Relaxed structures: R-3m YOF(0001) on I4/mmm Ca4Sb2O(001)

5 cells of YOF(0001) on 3 of Ca4Sb2O(001), with [10-10] along [1-10]; the film is strained by +4.9% and +0.9% in the plane and −2.4% along its normal. The learned potential PET-MAD placed the film on the substrate, for up to three pairs of terminations. DFT then relaxed up to 6 Å on each side of the interface, with the rest of the substrate held and the rest of the film rigid, and the same atoms of each slab alone.

The interface (36 Ca, 30 F, 39 O, 18 Sb and 30 Y atoms), relaxed in r2SCAN+rVV10:
153
Lattice="4.679 4.679 0 -9.358 4.679 0 0 0 56" pbc="T T F"
Ca 0 0 7.548
Ca -4.679 4.679 7.548
Ca 0 4.679 7.548
Sb -2.343 2.341 7.784
Sb 2.336 2.341 7.784
Sb -2.343 7.02 7.784
O -4.679 4.677 10.017
O 0 4.677 10.017
O -4.679 9.356 10.017
Ca -4.678 2.338 10.074
Ca 0.001 2.338 10.074
Ca -7.02 4.676 10.073
Ca -2.341 4.676 10.073
Ca 2.338 4.676 10.073
Ca -4.678 7.017 10.074
Sb -2.34 2.34 12.341
Sb 2.34 2.339 12.341
Sb -2.34 7.018 12.341
Ca 0 0 12.763
Ca -4.679 4.679 12.763
Ca 0 4.679 12.763
Ca -2.34 2.34 15.517
Ca 2.34 2.339 15.517
Ca -2.34 7.018 15.517
Sb 0 0 15.939
Sb -4.679 4.679 15.939
Sb 0 4.679 15.939
Ca -4.679 2.34 18.203
O -2.34 2.34 18.203
Ca 0 2.339 18.203
O 2.34 2.339 18.203
Ca -7.019 4.679 18.203
Ca -2.34 4.679 18.203
Ca 2.339 4.679 18.203
Ca -4.679 7.018 18.203
O -2.34 7.018 18.203
Sb 0 0 20.467
Sb -4.679 4.679 20.467
Sb 0 4.679 20.467
Ca -2.34 2.34 20.889
Ca 2.34 2.339 20.889
Ca -2.34 7.018 20.889
Ca 0 0 23.643
Ca -4.679 4.679 23.643
Ca 0 4.679 23.643
Sb -2.34 2.34 24.066
Sb 2.34 2.339 24.066
Sb -2.34 7.018 24.066
Ca -7.025 4.672 26.298
O 0.011 4.69 26.292
Ca 2.332 4.685 26.34
Ca -4.686 7.012 26.298
Ca 0.006 7.011 26.34
Ca 0.002 2.361 26.355
O -4.677 4.67 26.356
Ca -2.317 4.681 26.355
O 4.669 4.681 26.356
Sb -2.309 2.37 28.646
Sb -7.001 6.964 28.623
Sb -2.395 7.037 28.623
Ca -4.726 4.73 28.865
Ca -4.629 9.311 28.865
Ca 0.097 4.777 29.143
F 1.119 3.848 31.115
F -0.83 5.799 31.114
F -4.982 5 31.152
F -4.36 9.056 31.152
F -2.324 2.358 31.798
Y -7.326 5.72 32.219
Y -3.641 6.714 32.219
Y -4.471 2.907 32.333
Y 2.904 4.89 32.333
Y -0.771 3.911 32.429
O -6.715 3.548 32.729
O -5.813 7.324 32.729
O -0.005 1.752 32.841
O -2.929 4.678 32.841
O 0.791 5.473 33.042
O -4.547 3.017 34.527
O 3.013 4.814 34.527
O -7.287 5.718 34.49
O -3.643 6.754 34.49
O -0.824 3.858 34.629
Y -6.717 3.595 35.027
Y -5.767 7.323 35.027
Y -0.108 1.695 35.061
Y -2.987 4.574 35.061
Y 0.783 5.465 35.142
F -2.377 2.305 36.087
F 1.426 3.255 36.056
F -5.147 5.161 36.078
F -1.427 6.109 36.055
F -4.2 8.893 36.078
F -0.19 1.685 37.441
F -6.741 3.557 37.441
F -2.997 4.492 37.441
F 0.746 5.428 37.441
F -5.805 7.3 37.441
Y -2.374 2.309 38.444
Y 1.369 3.244 38.444
Y -5.181 5.116 38.444
Y -1.438 6.052 38.444
Y -4.245 8.859 38.444
O -4.547 2.941 38.963
O -0.804 3.877 38.963
O 2.939 4.813 38.963
O -7.355 5.749 38.963
O -3.611 6.685 38.963
O -2.376 2.306 40.68
O 1.367 3.242 40.68
O -5.184 5.114 40.68
O -1.441 6.049 40.68
O -4.248 8.857 40.68
Y -4.549 2.94 41.2
Y -0.806 3.875 41.2
Y 2.937 4.811 41.2
Y -7.356 5.747 41.2
Y -3.613 6.683 41.2
F -0.183 1.691 42.203
F -6.733 3.562 42.203
F -2.99 4.498 42.203
F 0.753 5.434 42.203
F -5.798 7.306 42.203
F -4.557 2.933 43.566
F -0.814 3.868 43.566
F 2.929 4.804 43.566
F -7.364 5.74 43.566
F -3.621 6.676 43.566
Y -0.208 1.673 44.582
Y -6.758 3.544 44.582
Y -3.015 4.48 44.582
Y 0.728 5.416 44.582
Y -5.822 7.287 44.582
O -2.375 2.306 45.109
O 1.368 3.242 45.109
O -5.183 5.113 45.109
O -1.44 6.049 45.109
O -4.247 8.856 45.109
O -0.22 1.655 46.788
O -6.77 3.526 46.788
O -3.027 4.462 46.788
O 0.716 5.398 46.788
O -5.834 7.269 46.788
Y -2.386 2.293 47.324
Y 1.357 3.229 47.324
Y -5.194 5.1 47.324
Y -1.451 6.036 47.324
Y -4.258 8.844 47.324
F -4.599 2.891 48.328
F -0.855 3.827 48.328
F 2.888 4.762 48.328
F -7.406 5.698 48.328
F -3.663 6.634 48.328

The strained slab of R-3m YOF(0001) alone (30 F, 30 O and 30 Y atoms), relaxed in r2SCAN+rVV10:
90
Lattice="4.679 4.679 0 -9.358 4.679 0 0 0 30.24" pbc="T T F"
F -2.291 2.395 6.628
F 1.452 3.331 6.628
F -5.098 5.202 6.628
F -1.355 6.138 6.628
F -4.163 8.945 6.628
Y -4.505 2.989 7.633
Y -0.762 3.925 7.633
Y 2.981 4.861 7.633
Y -7.313 5.797 7.633
Y -3.57 6.733 7.633
O -0.121 1.758 8.162
O -6.672 3.63 8.162
O -2.928 4.566 8.162
O 0.815 5.501 8.162
O -5.736 7.373 8.162
O -4.518 2.977 9.842
O -0.775 3.913 9.842
O 2.969 4.848 9.842
O -7.325 5.784 9.842
O -3.582 6.72 9.842
Y -0.138 1.742 10.37
Y -6.689 3.613 10.37
Y -2.946 4.549 10.37
Y 0.798 5.485 10.37
Y -5.753 7.356 10.37
F -2.334 2.354 11.375
F 1.409 3.29 11.375
F -5.142 5.161 11.375
F -1.399 6.097 11.375
F -4.206 8.904 11.375
F -0.179 1.701 12.748
F -6.73 3.573 12.748
F -2.987 4.509 12.748
F 0.756 5.444 12.748
F -5.794 7.316 12.748
Y -2.363 2.325 13.75
Y 1.38 3.261 13.75
Y -5.17 5.132 13.75
Y -1.427 6.068 13.75
Y -4.235 8.876 13.75
O -4.537 2.958 14.27
O -0.793 3.893 14.27
O 2.95 4.829 14.27
O -7.344 5.765 14.27
O -3.601 6.701 14.27
O -2.366 2.322 15.986
O 1.377 3.258 15.986
O -5.173 5.13 15.986
O -1.43 6.066 15.986
O -4.237 8.873 15.986
Y -4.538 2.956 16.507
Y -0.795 3.892 16.507
Y 2.948 4.828 16.507
Y -7.346 5.763 16.507
Y -3.603 6.699 16.507
F -0.172 1.707 17.51
F -6.723 3.579 17.51
F -2.98 4.515 17.51
F 0.763 5.45 17.51
F -5.787 7.322 17.51
F -4.546 2.949 18.873
F -0.803 3.885 18.873
F 2.94 4.821 18.873
F -7.354 5.756 18.873
F -3.611 6.692 18.873
Y -0.197 1.689 19.888
Y -6.747 3.561 19.888
Y -3.004 4.496 19.888
Y 0.739 5.432 19.888
Y -5.812 7.304 19.888
O -2.365 2.322 20.416
O 1.379 3.258 20.416
O -5.172 5.13 20.416
O -1.429 6.065 20.416
O -4.236 8.873 20.416
O -0.209 1.671 22.095
O -6.76 3.542 22.095
O -3.016 4.478 22.095
O 0.727 5.414 22.095
O -5.824 7.286 22.095
Y -2.376 2.309 22.63
Y 1.367 3.245 22.63
Y -5.183 5.117 22.63
Y -1.44 6.053 22.63
Y -4.247 8.86 22.63
F -4.588 2.907 23.635
F -0.845 3.843 23.635
F 2.898 4.779 23.635
F -7.395 5.715 23.635
F -3.652 6.65 23.635
